Relaxed crystal structures

PbMoO4 (I41/a), relaxed in r2SCAN+U:
{"group": "I4_1/a", "origin": 2, "cell": {"a": 5.457, "c": 12.058}, "sites": [["Pb", "4b", 0, 0.25, 0.625], ["Mo", "4a", 0, 0.25, 0.125], ["O", "16f", 0.2331, 0.1108, 0.0436]]}

Pb2TiMoO7 (Ima2), relaxed in r2SCAN:
{"group": "Ima2", "cell": {"a": 7.29, "b": 10.45, "c": 7.813}, "sites": [["Ti", "4a", 0, 0, 0.015], ["Mo", "4b", 0.25, 0.2461, 0.2809], ["Pb", "4a", 0, 0.5, 0.0229], ["Pb", "4b", 0.25, 0.7623, 0.2093], ["O", "4b", 0.25, 0.3217, -0.0081], ["O", "4b", 0.25, 0.9407, -0.0075], ["O", "4b", 0.25, 0.5993, -0.0907], ["O", "8c", 0.4331, 0.1303, 0.1731], ["O", "8c", 0.432, 0.1358, 0.8137]]}

PbTiMoO6 (P3), relaxed in r2SCAN:
{"group": "P3", "cell": {"a": 5.183, "c": 5.371}, "sites": [["Pb", "1a", 0, 0, 0.02], ["Ti", "1b", "1/3", "2/3", 0.4358], ["Mo", "1c", "2/3", "1/3", 0.529], ["O", "3d", 0.3864, 0.0088, 0.2803], ["O", "3d", 0.998, 0.6144, 0.6839]]}

PbTiMoO6 (P312), relaxed in r2SCAN:
{"group": "P312", "cell": {"a": 5.167, "c": 5.306}, "sites": [["Pb", "1a", 0, 0, 0], ["Ti", "1d", "1/3", "2/3", 0.5], ["Mo", "1f", "2/3", "1/3", 0.5], ["O", "6l", 0.3893, 0.0056, 0.2959]]}
